Relaxed structures from a DFT study of Me-amd adsorbed on Si-terminated MnP-type RhSi(011) (axes b < a < c)

They can include metastable forms and reference structures, such as a clean host or a free molecule. Learned potentials proposed many of the starting structures, and made any amorphous part.

A slab (C4H9N2Rh48Si48), relaxed in rev-vdW-DF2 with the first 48 atoms held:
111
Lattice="13.2151 0 0 -5.5688 11.9845 0 0 0 25" pbc="T T F"
Si 12.645 1.027 6
Si 5.431 1.414 6
Si 7.949 4.023 6
Si 0.735 4.41 6
Si 3.253 7.019 6
Si 9.255 7.406 6
Si -1.443 10.016 6
Si 4.559 10.403 6
Rh 10.353 0.718 6.726
Rh 1.421 2.201 6.726
Rh 5.657 3.714 6.726
Rh 9.94 5.197 6.726
Rh 0.961 6.71 6.726
Rh 5.244 8.194 6.726
Rh -3.735 9.707 6.726
Rh 0.548 11.19 6.726
Rh 3.475 0.243 6.992
Rh 7.711 1.756 6.992
Rh -1.221 3.239 6.992
Rh 3.015 4.752 6.992
Rh 7.298 6.235 6.992
Rh -1.681 7.748 6.992
Rh 2.602 9.231 6.992
Rh 6.838 10.744 6.992
Si 3.701 2.543 7.718
Si 9.702 2.93 7.718
Si -0.995 5.539 7.718
Si 5.006 5.926 7.718
Si 7.524 8.535 7.718
Si 0.31 8.922 7.718
Si 2.828 11.531 7.718
Si -4.386 11.918 7.718
Si 0.161 2.173 8.795
Si 6.162 2.559 8.795
Si 8.68 5.169 8.795
Si 1.466 5.556 8.795
Si 3.984 8.165 8.795
Si -3.23 8.552 8.795
Si -0.712 11.161 8.795
Si 5.289 11.548 8.795
Rh 6.848 0.35 9.521
Rh 11.084 1.863 9.521
Rh 2.152 3.346 9.521
Rh 6.388 4.859 9.521
Rh -2.544 6.343 9.521
Rh 1.692 7.856 9.521
Rh 5.975 9.339 9.521
Rh -3.004 10.852 9.521
Rh 4.215 1.372 9.711
Rh 8.441 2.928 9.728
Rh -0.47 4.39 9.736
Rh 3.744 5.935 9.677
Rh 8.039 7.384 9.744
Rh -0.951 8.916 9.729
Rh 3.354 10.383 9.738
Rh 7.575 11.914 9.741
Si 4.431 3.721 10.373
Si 9.132 0.712 10.471
Si 1.927 1.09 10.524
Si 10.448 4.081 10.484
Si -0.273 6.703 10.472
Si 5.75 7.056 10.516
Si 8.25 9.698 10.491
Si 1.063 10.059 10.486
Si 5.61 0.405 11.642
Si 2.319 6.805 11.641
Si 11.751 0.806 11.685
Si 0.951 3.441 11.713
Si 6.97 3.825 11.721
Si 9.401 6.46 11.68
Si 4.754 9.433 11.681
Si -2.386 9.803 11.676
Rh 3.011 4.587 12.063
Rh 7.702 1.577 12.23
Rh -1.69 7.577 12.25
Rh 3.305 0.185 12.284
Rh 5.009 2.582 12.297
Rh -1.372 3.175 12.27
Rh 7.108 6.136 12.315
Rh 2.451 9.159 12.28
Rh 6.845 10.574 12.281
Rh 9.229 4.161 12.507
Rh 0.32 5.639 12.488
Rh 4.526 7.124 12.524
Rh 8.836 8.642 12.51
Rh -0.152 10.148 12.513
Rh 4.153 11.632 12.487
Rh 0.761 1.224 12.568
Si 9.937 1.951 13.012
Si -1.988 5.349 13.03
Si 0.546 7.933 13.035
Si 1.854 11.336 13.04
Si 6.525 8.312 13.074
Si -4.141 10.958 13.074
Si 2.84 2.476 13.239
Si 5.064 4.825 13.226
N 3.007 2.913 15.038
N 4.922 4.372 15.021
H 1.383 1.611 15.235
H 6.83 5.216 15.155
C 3.929 3.698 15.645
C 6.011 4.946 15.838
C 1.97 2.285 15.877
H 1.276 3.032 16.291
H 5.701 5.865 16.361
H 6.397 4.214 16.561
H 2.403 1.688 16.692
C 3.83 3.823 17.144
H 2.785 3.961 17.448
H 4.406 4.668 17.525
H 4.194 2.907 17.638

A slab (C4H9N2Rh48Si48), relaxed in rev-vdW-DF2 with the first 48 atoms held:
111
Lattice="13.2151 0 0 -5.5688 11.9845 0 0 0 25" pbc="T T F"
Si 12.645 1.027 6
Si 5.431 1.414 6
Si 7.949 4.023 6
Si 0.735 4.41 6
Si 3.253 7.019 6
Si 9.255 7.406 6
Si -1.443 10.016 6
Si 4.559 10.403 6
Rh 10.353 0.718 6.726
Rh 1.421 2.201 6.726
Rh 5.657 3.714 6.726
Rh 9.94 5.197 6.726
Rh 0.961 6.71 6.726
Rh 5.244 8.194 6.726
Rh -3.735 9.707 6.726
Rh 0.548 11.19 6.726
Rh 3.475 0.243 6.992
Rh 7.711 1.756 6.992
Rh -1.221 3.239 6.992
Rh 3.015 4.752 6.992
Rh 7.298 6.235 6.992
Rh -1.681 7.748 6.992
Rh 2.602 9.231 6.992
Rh 6.838 10.744 6.992
Si 3.701 2.543 7.718
Si 9.702 2.93 7.718
Si -0.995 5.539 7.718
Si 5.006 5.926 7.718
Si 7.524 8.535 7.718
Si 0.31 8.922 7.718
Si 2.828 11.531 7.718
Si -4.386 11.918 7.718
Si 0.161 2.173 8.795
Si 6.162 2.559 8.795
Si 8.68 5.169 8.795
Si 1.466 5.556 8.795
Si 3.984 8.165 8.795
Si -3.23 8.552 8.795
Si -0.712 11.161 8.795
Si 5.289 11.548 8.795
Rh 6.848 0.35 9.521
Rh 11.084 1.863 9.521
Rh 2.152 3.346 9.521
Rh 6.388 4.859 9.521
Rh -2.544 6.343 9.521
Rh 1.692 7.856 9.521
Rh 5.975 9.339 9.521
Rh -3.004 10.852 9.521
Rh 8.438 2.921 9.728
Rh -0.475 4.389 9.73
Rh 3.741 5.913 9.723
Rh 8.048 7.388 9.716
Rh -0.953 8.913 9.731
Rh 3.35 10.384 9.73
Rh 7.57 11.907 9.733
Rh 4.24 1.417 9.775
Si 9.129 0.71 10.476
Si 1.929 1.082 10.497
Si 4.44 3.716 10.516
Si 10.445 4.08 10.474
Si -0.271 6.699 10.476
Si 5.753 7.07 10.46
Si 8.252 9.692 10.485
Si 1.056 10.067 10.47
Si 5.597 0.455 11.66
Si 11.708 0.791 11.663
Si 0.915 3.455 11.658
Si 6.955 3.8 11.677
Si 9.428 6.458 11.656
Si 2.306 6.763 11.656
Si 4.744 9.439 11.669
Si -2.393 9.792 11.664
Rh 7.708 1.573 12.242
Rh 7.133 6.16 12.206
Rh 2.44 9.139 12.245
Rh 3.295 0.161 12.295
Rh -1.39 3.166 12.256
Rh 3.014 4.559 12.251
Rh -1.687 7.574 12.258
Rh 6.833 10.56 12.264
Rh 0.706 1.169 12.513
Rh 9.214 4.157 12.483
Rh 0.307 5.628 12.494
Rh 4.527 7.127 12.464
Rh 8.836 8.632 12.506
Rh -0.16 10.149 12.494
Rh 4.146 11.622 12.498
Rh 5.018 2.607 12.584
Si 9.93 1.952 13.031
Si -2.003 5.34 13.032
Si 0.542 7.931 13.034
Si 6.529 8.303 13.028
Si 1.853 11.312 13
Si 2.689 2.366 13.069
Si -4.161 10.932 13.06
Si 5.227 4.941 13.232
H 5.004 0.321 14.638
N 5.397 2.373 14.74
N 5.518 4.678 14.988
H 5.322 6.732 15.3
C 5.396 1.051 15.358
C 5.6 3.42 15.508
H 6.414 0.732 15.645
C 5.627 5.843 15.869
H 6.66 6.005 16.217
H 4.751 1.015 16.253
H 4.955 5.756 16.736
C 5.922 3.274 16.973
H 6.442 2.331 17.168
H 6.556 4.095 17.324
H 4.999 3.28 17.576

A slab (C4H9N2Rh48Si48), relaxed in rev-vdW-DF2 with the first 48 atoms held:
111
Lattice="13.2151 0 0 -5.5688 11.9845 0 0 0 25" pbc="T T F"
Si 12.645 1.027 6
Si 5.431 1.414 6
Si 7.949 4.023 6
Si 0.735 4.41 6
Si 3.253 7.019 6
Si 9.255 7.406 6
Si -1.443 10.016 6
Si 4.559 10.403 6
Rh 10.353 0.718 6.726
Rh 1.421 2.201 6.726
Rh 5.657 3.714 6.726
Rh 9.94 5.197 6.726
Rh 0.961 6.71 6.726
Rh 5.244 8.194 6.726
Rh -3.735 9.707 6.726
Rh 0.548 11.19 6.726
Rh 3.475 0.243 6.992
Rh 7.711 1.756 6.992
Rh -1.221 3.239 6.992
Rh 3.015 4.752 6.992
Rh 7.298 6.235 6.992
Rh -1.681 7.748 6.992
Rh 2.602 9.231 6.992
Rh 6.838 10.744 6.992
Si 3.701 2.543 7.718
Si 9.702 2.93 7.718
Si -0.995 5.539 7.718
Si 5.006 5.926 7.718
Si 7.524 8.535 7.718
Si 0.31 8.922 7.718
Si 2.828 11.531 7.718
Si -4.386 11.918 7.718
Si 0.161 2.173 8.795
Si 6.162 2.559 8.795
Si 8.68 5.169 8.795
Si 1.466 5.556 8.795
Si 3.984 8.165 8.795
Si -3.23 8.552 8.795
Si -0.712 11.161 8.795
Si 5.289 11.548 8.795
Rh 6.848 0.35 9.521
Rh 11.084 1.863 9.521
Rh 2.152 3.346 9.521
Rh 6.388 4.859 9.521
Rh -2.544 6.343 9.521
Rh 1.692 7.856 9.521
Rh 5.975 9.339 9.521
Rh -3.004 10.852 9.521
Rh 4.225 1.403 9.74
Rh 8.439 2.922 9.736
Rh -0.469 4.392 9.729
Rh 3.728 5.899 9.711
Rh 8.065 7.394 9.677
Rh -0.953 8.915 9.738
Rh 3.357 10.387 9.728
Rh 7.568 11.9 9.744
Si 5.767 7.085 10.373
Si 9.127 0.708 10.484
Si 1.931 1.082 10.491
Si 4.436 3.705 10.524
Si 10.453 4.075 10.472
Si -0.281 6.701 10.486
Si 8.236 9.687 10.516
Si 1.057 10.079 10.471
Si 9.454 6.469 11.641
Si 2.262 6.757 11.641
Si 5.607 0.51 11.685
Si 11.725 0.761 11.68
Si 0.94 3.465 11.676
Si 6.979 3.81 11.713
Si 4.791 9.431 11.721
Si -2.404 9.784 11.681
Rh 7.15 6.162 12.064
Rh 2.444 9.148 12.229
Rh 3.318 0.177 12.282
Rh 7.717 1.592 12.27
Rh -1.373 3.158 12.25
Rh 3.034 4.573 12.284
Rh 4.49 7.129 12.296
Rh -1.683 7.58 12.28
Rh 6.829 10.53 12.315
Rh 0.727 1.169 12.51
Rh 9.238 4.165 12.488
Rh 0.311 5.636 12.513
Rh 8.813 8.605 12.524
Rh -0.157 10.166 12.487
Rh 4.144 11.621 12.507
Rh 5.048 2.704 12.568
Si 9.948 1.949 13.03
Si -1.991 5.337 13.035
Si 0.544 7.956 13.04
Si 1.841 11.332 13.012
Si 2.727 2.361 13.074
Si -4.168 10.918 13.074
Si 5.307 5.118 13.239
Si 6.501 8.125 13.226
N 5.625 5.457 15.039
N 6.142 7.808 15.02
H 6.108 9.895 15.146
H 5.135 3.434 15.235
C 5.941 6.625 15.645
C 6.196 9.04 15.833
C 5.486 4.253 15.879
H 6.452 3.944 16.308
H 7.152 9.145 16.37
H 5.359 9.087 16.544
H 4.75 4.394 16.684
C 6.075 6.594 17.147
H 6.636 5.706 17.462
H 6.592 7.474 17.532
H 5.084 6.539 17.626

A slab (C4H9N2Rh48Si48), relaxed in rev-vdW-DF2 with the first 48 atoms held:
111
Lattice="13.2151 0 0 -5.5688 11.9845 0 0 0 25" pbc="T T F"
Si 12.645 1.027 6
Si 5.431 1.414 6
Si 7.949 4.023 6
Si 0.735 4.41 6
Si 3.253 7.019 6
Si 9.255 7.406 6
Si -1.443 10.016 6
Si 4.559 10.403 6
Rh 10.353 0.718 6.726
Rh 1.421 2.201 6.726
Rh 5.657 3.714 6.726
Rh 9.94 5.197 6.726
Rh 0.961 6.71 6.726
Rh 5.244 8.194 6.726
Rh -3.735 9.707 6.726
Rh 0.548 11.19 6.726
Rh 3.475 0.243 6.992
Rh 7.711 1.756 6.992
Rh -1.221 3.239 6.992
Rh 3.015 4.752 6.992
Rh 7.298 6.235 6.992
Rh -1.681 7.748 6.992
Rh 2.602 9.231 6.992
Rh 6.838 10.744 6.992
Si 3.701 2.543 7.718
Si 9.702 2.93 7.718
Si -0.995 5.539 7.718
Si 5.006 5.926 7.718
Si 7.524 8.535 7.718
Si 0.31 8.922 7.718
Si 2.828 11.531 7.718
Si -4.386 11.918 7.718
Si 0.161 2.173 8.795
Si 6.162 2.559 8.795
Si 8.68 5.169 8.795
Si 1.466 5.556 8.795
Si 3.984 8.165 8.795
Si -3.23 8.552 8.795
Si -0.712 11.161 8.795
Si 5.289 11.548 8.795
Rh 6.848 0.35 9.521
Rh 11.084 1.863 9.521
Rh 2.152 3.346 9.521
Rh 6.388 4.859 9.521
Rh -2.544 6.343 9.521
Rh 1.692 7.856 9.521
Rh 5.975 9.339 9.521
Rh -3.004 10.852 9.521
Rh 4.22 1.393 9.73
Rh 8.437 2.917 9.723
Rh -0.471 4.392 9.716
Rh 3.743 5.917 9.731
Rh 8.046 7.388 9.73
Rh -0.949 8.911 9.733
Rh 7.566 11.91 9.728
Rh 3.367 10.406 9.775
Si 9.136 0.72 10.516
Si 1.926 1.084 10.475
Si 4.425 3.703 10.476
Si 10.449 4.074 10.46
Si -0.267 6.696 10.485
Si 5.751 7.071 10.47
Si 8.256 9.698 10.476
Si 1.056 10.071 10.497
Si 5.611 0.459 11.658
Si 11.651 0.804 11.677
Si 0.909 3.462 11.656
Si 7.002 3.767 11.656
Si 9.44 6.444 11.668
Si 2.303 6.796 11.664
Si 4.724 9.444 11.661
Si -2.38 9.78 11.663
Rh -1.387 3.164 12.206
Rh 7.136 6.143 12.245
Rh 6.835 10.561 12.242
Rh 3.306 0.17 12.256
Rh 7.71 1.563 12.25
Rh 3.009 4.578 12.258
Rh -1.686 7.564 12.264
Rh 2.423 9.15 12.296
Rh 0.695 1.161 12.483
Rh 5.003 2.631 12.494
Rh 9.223 4.131 12.464
Rh 0.317 5.636 12.506
Rh 4.537 7.153 12.494
Rh 8.842 8.626 12.498
Rh -0.166 10.158 12.513
Rh 4.145 11.595 12.584
Si 2.693 2.344 13.032
Si 5.238 4.935 13.034
Si -1.99 5.307 13.028
Si 6.549 8.316 13
Si -4.158 10.941 13.031
Si 0.535 7.937 13.06
Si 1.816 11.354 13.069
Si 9.923 1.946 13.231
H 4.144 9.31 14.642
N 4.527 11.364 14.74
N 10.21 1.685 14.988
H 10.003 3.739 15.295
C 4.534 10.043 15.36
C 10.296 0.427 15.508
H 5.554 9.73 15.646
C 10.305 2.852 15.869
H 11.335 3.018 16.228
H 3.891 10.005 16.256
H 9.625 2.763 16.728
C 10.619 0.274 16.972
H 5.632 11.348 17.148
H 11.193 1.127 17.348
H 9.694 0.2 17.569

A slab (C4H9N2Rh48Si48), relaxed in rev-vdW-DF2 with the first 48 atoms held:
111
Lattice="13.2151 0 0 -5.5688 11.9845 0 0 0 25" pbc="T T F"
Si 12.645 1.027 6
Si 5.431 1.414 6
Si 7.949 4.023 6
Si 0.735 4.41 6
Si 3.253 7.019 6
Si 9.255 7.406 6
Si -1.443 10.016 6
Si 4.559 10.403 6
Rh 10.353 0.718 6.726
Rh 1.421 2.201 6.726
Rh 5.657 3.714 6.726
Rh 9.94 5.197 6.726
Rh 0.961 6.71 6.726
Rh 5.244 8.194 6.726
Rh -3.735 9.707 6.726
Rh 0.548 11.19 6.726
Rh 3.475 0.243 6.992
Rh 7.711 1.756 6.992
Rh -1.221 3.239 6.992
Rh 3.015 4.752 6.992
Rh 7.298 6.235 6.992
Rh -1.681 7.748 6.992
Rh 2.602 9.231 6.992
Rh 6.838 10.744 6.992
Si 3.701 2.543 7.718
Si 9.702 2.93 7.718
Si -0.995 5.539 7.718
Si 5.006 5.926 7.718
Si 7.524 8.535 7.718
Si 0.31 8.922 7.718
Si 2.828 11.531 7.718
Si -4.386 11.918 7.718
Si 0.161 2.173 8.795
Si 6.162 2.559 8.795
Si 8.68 5.169 8.795
Si 1.466 5.556 8.795
Si 3.984 8.165 8.795
Si -3.23 8.552 8.795
Si -0.712 11.161 8.795
Si 5.289 11.548 8.795
Rh 6.848 0.35 9.521
Rh 11.084 1.863 9.521
Rh 2.152 3.346 9.521
Rh 6.388 4.859 9.521
Rh -2.544 6.343 9.521
Rh 1.692 7.856 9.521
Rh 5.975 9.339 9.521
Rh -3.004 10.852 9.521
Rh 4.222 1.395 9.732
Rh 8.44 2.924 9.735
Rh -0.475 4.391 9.736
Rh 8.055 7.388 9.742
Rh -0.95 8.912 9.734
Rh 3.348 10.381 9.731
Rh 7.568 11.913 9.731
Rh 3.765 5.95 9.777
Si 9.121 0.708 10.481
Si 1.93 1.08 10.487
Si 4.421 3.712 10.462
Si 10.445 4.078 10.482
Si -0.272 6.701 10.479
Si 5.782 7.086 10.475
Si 8.239 9.714 10.461
Si 1.06 10.066 10.485
Si 5.613 0.431 11.654
Si 11.694 0.791 11.662
Si 0.899 3.439 11.664
Si 6.964 3.795 11.682
Si 9.441 6.435 11.662
Si 2.29 6.763 11.671
Si 4.745 9.422 11.658
Si -2.377 9.79 11.665
Rh 2.977 4.529 12.239
Rh 3.307 0.158 12.269
Rh 7.697 1.57 12.26
Rh -1.397 3.154 12.266
Rh 7.148 6.146 12.29
Rh -1.692 7.57 12.26
Rh 2.445 9.134 12.265
Rh 6.83 10.574 12.267
Rh 4.987 2.598 12.437
Rh 8.839 8.623 12.444
Rh 0.703 1.156 12.496
Rh 9.218 4.145 12.5
Rh 0.298 5.623 12.496
Rh 4.51 7.056 12.464
Rh -0.152 10.14 12.507
Rh 4.136 11.611 12.497
Si 9.923 1.934 13.042
Si -2 5.327 13.049
Si 0.537 7.927 13.049
Si 6.548 8.372 13.041
Si -4.162 10.922 13.048
Si 1.842 11.321 13.044
Si 2.692 2.331 13.068
Si 5.148 4.852 13.195
N 5.802 7.487 14.392
C 6.672 6.27 14.498
N 5.866 5.131 14.794
H 8.422 7.388 15.093
H 7.303 3.592 15.157
H 8.572 5.632 15.311
H 4.454 8.796 15.31
C 7.877 6.48 15.39
C 6.393 4.045 15.604
C 5.084 7.94 15.588
H 5.629 3.256 15.66
H 4.447 7.128 15.968
H 7.565 6.582 16.446
H 5.79 8.254 16.375
H 6.629 4.383 16.624

A slab (C4H9N2Rh48Si48), relaxed in rev-vdW-DF2 with the first 48 atoms held:
111
Lattice="13.2151 0 0 -5.5688 11.9845 0 0 0 25" pbc="T T F"
Si 12.645 1.027 6
Si 5.431 1.414 6
Si 7.949 4.023 6
Si 0.735 4.41 6
Si 3.253 7.019 6
Si 9.255 7.406 6
Si -1.443 10.016 6
Si 4.559 10.403 6
Rh 10.353 0.718 6.726
Rh 1.421 2.201 6.726
Rh 5.657 3.714 6.726
Rh 9.94 5.197 6.726
Rh 0.961 6.71 6.726
Rh 5.244 8.194 6.726
Rh -3.735 9.707 6.726
Rh 0.548 11.19 6.726
Rh 3.475 0.243 6.992
Rh 7.711 1.756 6.992
Rh -1.221 3.239 6.992
Rh 3.015 4.752 6.992
Rh 7.298 6.235 6.992
Rh -1.681 7.748 6.992
Rh 2.602 9.231 6.992
Rh 6.838 10.744 6.992
Si 3.701 2.543 7.718
Si 9.702 2.93 7.718
Si -0.995 5.539 7.718
Si 5.006 5.926 7.718
Si 7.524 8.535 7.718
Si 0.31 8.922 7.718
Si 2.828 11.531 7.718
Si -4.386 11.918 7.718
Si 0.161 2.173 8.795
Si 6.162 2.559 8.795
Si 8.68 5.169 8.795
Si 1.466 5.556 8.795
Si 3.984 8.165 8.795
Si -3.23 8.552 8.795
Si -0.712 11.161 8.795
Si 5.289 11.548 8.795
Rh 6.848 0.35 9.521
Rh 11.084 1.863 9.521
Rh 2.152 3.346 9.521
Rh 6.388 4.859 9.521
Rh -2.544 6.343 9.521
Rh 1.692 7.856 9.521
Rh 5.975 9.339 9.521
Rh -3.004 10.852 9.521
Rh 4.226 1.396 9.729
Rh 8.424 2.903 9.711
Rh -0.455 4.398 9.678
Rh 3.743 5.919 9.738
Rh 8.053 7.391 9.728
Rh -0.951 8.903 9.744
Rh 3.352 10.392 9.74
Rh 7.566 11.91 9.736
Si 10.463 4.088 10.373
Si 9.132 0.709 10.523
Si 1.934 1.079 10.472
Si 4.415 3.704 10.485
Si -0.284 6.69 10.516
Si 5.753 7.083 10.471
Si 8.254 9.696 10.484
Si 1.059 10.07 10.491
Si 0.934 3.473 11.641
Si 6.958 3.76 11.641
Si 5.636 0.469 11.675
Si 11.675 0.814 11.712
Si 9.487 6.434 11.721
Si 2.291 6.788 11.682
Si 4.734 9.497 11.685
Si -2.363 9.749 11.68
Rh -1.37 3.166 12.064
Rh 3.323 0.161 12.25
Rh 7.14 6.151 12.229
Rh 7.73 1.576 12.283
Rh 9.185 4.132 12.296
Rh 3.013 4.584 12.28
Rh -1.691 7.534 12.315
Rh 2.445 9.165 12.281
Rh 6.844 10.58 12.27
Rh 0.719 1.169 12.488
Rh 5.007 2.64 12.513
Rh 0.293 5.608 12.524
Rh 4.539 7.169 12.487
Rh 8.84 8.624 12.507
Rh -0.146 10.157 12.51
Rh 4.175 11.692 12.567
Si 2.704 2.34 13.035
Si 5.239 4.96 13.04
Si 6.537 8.336 13.012
Si -4.14 10.937 13.03
Si 0.528 7.922 13.074
Si 1.854 11.349 13.074
Si 10.003 2.12 13.238
Si -2.019 5.127 13.228
N 10.319 2.458 15.038
N 10.835 4.809 15.022
H -2.408 6.896 15.148
H 9.838 0.432 15.229
C 10.631 3.626 15.646
C -2.329 6.041 15.836
C 10.18 1.253 15.876
H 11.144 0.948 16.313
H -1.377 6.142 16.381
H 10.044 6.091 16.539
H 9.437 1.39 16.676
C 10.756 3.592 17.148
H 11.336 2.715 17.462
H -1.965 4.481 17.542
H 9.764 3.511 17.62

A slab (C4H9N2Rh48Si48), relaxed in rev-vdW-DF2 with the first 48 atoms held:
111
Lattice="13.2151 0 0 -5.5688 11.9845 0 0 0 25" pbc="T T F"
Si 12.645 1.027 6
Si 5.431 1.414 6
Si 7.949 4.023 6
Si 0.735 4.41 6
Si 3.253 7.019 6
Si 9.255 7.406 6
Si -1.443 10.016 6
Si 4.559 10.403 6
Rh 10.353 0.718 6.726
Rh 1.421 2.201 6.726
Rh 5.657 3.714 6.726
Rh 9.94 5.197 6.726
Rh 0.961 6.71 6.726
Rh 5.244 8.194 6.726
Rh -3.735 9.707 6.726
Rh 0.548 11.19 6.726
Rh 3.475 0.243 6.992
Rh 7.711 1.756 6.992
Rh -1.221 3.239 6.992
Rh 3.015 4.752 6.992
Rh 7.298 6.235 6.992
Rh -1.681 7.748 6.992
Rh 2.602 9.231 6.992
Rh 6.838 10.744 6.992
Si 3.701 2.543 7.718
Si 9.702 2.93 7.718
Si -0.995 5.539 7.718
Si 5.006 5.926 7.718
Si 7.524 8.535 7.718
Si 0.31 8.922 7.718
Si 2.828 11.531 7.718
Si -4.386 11.918 7.718
Si 0.161 2.173 8.795
Si 6.162 2.559 8.795
Si 8.68 5.169 8.795
Si 1.466 5.556 8.795
Si 3.984 8.165 8.795
Si -3.23 8.552 8.795
Si -0.712 11.161 8.795
Si 5.289 11.548 8.795
Rh 6.848 0.35 9.521
Rh 11.084 1.863 9.521
Rh 2.152 3.346 9.521
Rh 6.388 4.859 9.521
Rh -2.544 6.343 9.521
Rh 1.692 7.856 9.521
Rh 5.975 9.339 9.521
Rh -3.004 10.852 9.521
Rh 4.227 1.396 9.729
Rh 8.424 2.903 9.712
Rh -0.455 4.398 9.677
Rh 3.743 5.919 9.738
Rh 8.053 7.391 9.728
Rh -0.951 8.904 9.744
Rh 3.353 10.392 9.741
Rh 7.566 11.91 9.736
Si 10.462 4.089 10.373
Si 9.132 0.709 10.524
Si 1.934 1.079 10.472
Si 4.415 3.704 10.486
Si -0.283 6.691 10.516
Si 5.754 7.083 10.471
Si 8.254 9.696 10.484
Si 1.059 10.071 10.491
Si 0.935 3.473 11.641
Si 6.959 3.76 11.642
Si 5.637 0.469 11.676
Si 11.675 0.814 11.712
Si 9.488 6.435 11.721
Si 2.292 6.788 11.681
Si 4.735 9.498 11.685
Si -2.363 9.75 11.68
Rh -1.368 3.166 12.062
Rh 3.324 0.162 12.25
Rh 7.14 6.151 12.23
Rh 7.731 1.577 12.285
Rh 9.187 4.132 12.298
Rh 3.014 4.584 12.28
Rh -1.69 7.534 12.315
Rh 2.446 9.166 12.281
Rh 6.844 10.58 12.27
Rh 0.719 1.169 12.487
Rh 5.007 2.64 12.513
Rh 0.294 5.609 12.523
Rh 4.539 7.169 12.487
Rh 8.841 8.625 12.507
Rh -0.145 10.157 12.51
Rh 4.176 11.692 12.568
Si 2.705 2.34 13.035
Si 5.24 4.96 13.04
Si 6.537 8.336 13.012
Si -4.139 10.937 13.03
Si 0.529 7.922 13.074
Si 1.855 11.349 13.074
Si 10.005 2.121 13.239
Si -2.017 5.128 13.226
N 10.341 2.454 15.037
N 10.846 4.808 15.021
H 9.873 0.426 15.23
H -2.422 6.894 15.154
C 10.661 3.622 15.644
C -2.314 6.038 15.837
C 10.23 1.245 15.872
H 11.207 0.941 16.279
H -1.35 6.151 16.357
H 10.076 6.073 16.561
H 9.51 1.374 16.693
C 10.823 3.583 17.142
H 11.408 2.703 17.439
H -1.884 4.469 17.524
H 9.843 3.505 17.64
